Relaxed structures from a DFT study of gaseous Ga(SiH3)3; name: tris(silyl)gallium

They can include metastable forms and fragments. An ion may have rearranged or come apart. Learned potentials proposed many of the starting structures.

The neutral form of Ga(SiH3)3 (1 Ga, 9 H and 3 Si atoms, singlet), relaxed in ωB97X-D3(BJ):
13
pbc="F F F"
Ga 0.013 0.008 0.027
Si -1.615 0.406 1.743
H -1.029 0.828 3.045
H -2.569 1.464 1.303
H -2.404 -0.838 1.977
Si -0.737 -0.676 -2.147
H -2.155 -0.313 -2.419
H 0.103 -0.103 -3.236
H -0.626 -2.162 -2.231
Si 2.363 0.278 0.425
H 2.747 -0.032 1.83
H 3.194 -0.564 -0.48
H 2.715 1.704 0.164

The cation of Ga(SiH3)3 (1 Ga, 9 H and 3 Si atoms, charge +1, doublet), relaxed in ωB97X-D3(BJ):
13
pbc="F F F"
Ga 0.458 0.014 -0.081
Si -1.187 -1.836 0.257
H -2.201 -1.389 1.234
H -0.34 -2.949 0.749
H -1.724 -2.039 -1.106
Si -1.639 1.398 0.11
H -2.76 0.66 -0.503
H -1.269 2.638 -0.613
H -1.752 1.555 1.577
Si 2.799 0.428 -0.375
H 3.284 0.861 0.956
H 2.913 1.5 -1.39
H 3.418 -0.842 -0.815

The anion of Ga(SiH3)3 (1 Ga, 9 H and 3 Si atoms, charge -1, doublet), relaxed in ωB97X-D3(BJ):
13
pbc="F F F"
Ga -0.488 0.282 0.315
Si -1.462 -1.661 -0.687
H -0.559 -2.549 -1.506
H -2.589 -1.356 -1.634
H -2.071 -2.616 0.302
Si 1.115 -0.204 2.024
H 0.594 -1.11 3.105
H 1.594 1.01 2.77
H 2.399 -0.875 1.605
Si 0.234 1.931 -1.263
H -0.836 2.354 -2.23
H 0.681 3.221 -0.634
H 1.388 1.573 -2.166
